Relaxed surfaces of SbAsSe3 (Pnma)

Miller indices refer to the conventional cell with roughly a = 11.9 Å, b = 3.9 Å, c = 11.3 Å. A slab's termination, or an adsorbate's site, needn't be the most stable one. Unless it was free, the lattice is the bulk crystal's, which may come from another functional.

A (100) slab with CO added as an adsorbate (8 As, 1 C, 1 O, 8 Sb and 24 Se atoms), relaxed in r2SCAN+rVV10 with the first 20 atoms held:
42
Lattice="7.6831 0 0 0 11.1764 0 0 0 25.6653" pbc="T T F"
Se 0.96 3.428 5.894
Se 4.802 3.428 5.894
Se 2.881 0.467 6.735
Se 6.723 0.467 6.735
Sb 2.881 5.206 6.849
Sb 6.723 5.206 6.849
As 0.96 1.74 7.709
As 4.802 1.74 7.709
Se 0.96 7.162 8.005
Se 4.802 7.162 8.005
Se 2.881 4.071 9.149
Se 6.723 4.071 9.149
As 2.881 9.28 9.197
As 6.723 9.28 9.197
Se 0.96 10.704 10.016
Se 4.802 10.704 10.016
Sb 0.96 5.964 10.306
Sb 4.802 5.964 10.306
Se 2.881 7.86 11.167
Se 6.723 7.86 11.167
Se 0.991 2.239 12.013
Se 4.743 2.273 12.007
Sb 6.715 0.307 12.873
Sb 2.887 0.369 12.906
Se 6.724 5.023 13.147
Se 2.972 5.157 13.167
As 4.836 3.667 13.99
Se 0.932 9.664 14.021
Se 4.859 9.666 14.038
As 0.744 3.448 14.084
As 2.911 6.852 15.015
Se 6.759 1.758 15.066
Se 2.893 1.477 15.26
As 6.749 7.233 15.432
Se 1.025 5.948 16.352
Se 4.771 5.943 16.355
Sb 4.804 10.604 16.441
Sb 1.036 10.696 16.385
Se 6.75 8.81 17.31
Se 2.894 9.1 17.33
C 6.76 5.372 19.097
O 6.798 6.013 20.022

A (100) slab (8 As, 8 Sb and 24 Se atoms), relaxed in r2SCAN+rVV10 with the first 20 atoms held:
40
Lattice="7.6831 0 0 0 11.1764 0 0 0 25.6653" pbc="T T F"
Se 0.96 3.428 5.894
Se 4.802 3.428 5.894
Se 2.881 0.467 6.735
Se 6.723 0.467 6.735
Sb 2.881 5.206 6.849
Sb 6.723 5.206 6.849
As 0.96 1.74 7.709
As 4.802 1.74 7.709
Se 0.96 7.162 8.005
Se 4.802 7.162 8.005
Se 2.881 4.071 9.149
Se 6.723 4.071 9.149
As 2.881 9.28 9.197
As 6.723 9.28 9.197
Se 0.96 10.704 10.016
Se 4.802 10.704 10.016
Sb 0.96 5.964 10.306
Sb 4.802 5.964 10.306
Se 2.881 7.86 11.167
Se 6.723 7.86 11.167
Se 0.991 2.24 12.013
Se 4.744 2.274 12.006
Sb 6.715 0.308 12.872
Sb 2.887 0.371 12.906
Se 6.724 5.024 13.147
Se 2.973 5.156 13.171
As 4.838 3.667 13.991
Se 0.933 9.665 14.022
Se 4.859 9.667 14.038
As 0.744 3.449 14.084
As 2.91 6.841 15.029
Se 6.759 1.76 15.066
Se 2.893 1.481 15.258
As 6.749 7.24 15.423
Se 4.783 5.946 16.36
Se 1.011 5.95 16.358
Sb 4.804 10.605 16.442
Sb 1.036 10.697 16.386
Se 6.75 8.81 17.305
Se 2.894 9.101 17.331

A (100) slab (8 As, 8 Sb and 24 Se atoms), relaxed in HSE06+D4 with the first 20 atoms held:
40
Lattice="7.6831 0 0 0 11.1764 0 0 0 25.6653" pbc="T T F"
Se 0.96 3.428 5.894
Se 4.802 3.428 5.894
Se 2.881 0.467 6.735
Se 6.723 0.467 6.735
Sb 2.881 5.206 6.849
Sb 6.723 5.206 6.849
As 0.96 1.74 7.709
As 4.802 1.74 7.709
Se 0.96 7.162 8.005
Se 4.802 7.162 8.005
Se 2.881 4.071 9.149
Se 6.723 4.071 9.149
As 2.881 9.28 9.197
As 6.723 9.28 9.197
Se 0.96 10.704 10.016
Se 4.802 10.704 10.016
Sb 0.96 5.964 10.306
Sb 4.802 5.964 10.306
Se 2.881 7.86 11.167
Se 6.723 7.86 11.167
Se 0.977 2.289 11.851
Se 4.748 2.32 11.857
Sb 6.713 0.343 12.685
Sb 2.882 0.453 12.692
Se 6.713 5.014 12.991
Se 2.96 5.122 13.017
As 4.82 3.689 13.841
Se 0.933 9.731 13.781
Se 4.849 9.737 13.787
As 0.73 3.448 13.929
As 2.908 6.95 14.737
Se 6.759 1.76 14.882
Se 2.881 1.54 15.033
As 6.746 7.37 15.097
Se 1.001 6.103 16.046
Se 4.79 6.097 16.053
Sb 1.05 10.754 16.124
Sb 4.792 10.651 16.174
Se 6.748 8.897 16.989
Se 2.893 9.102 16.997
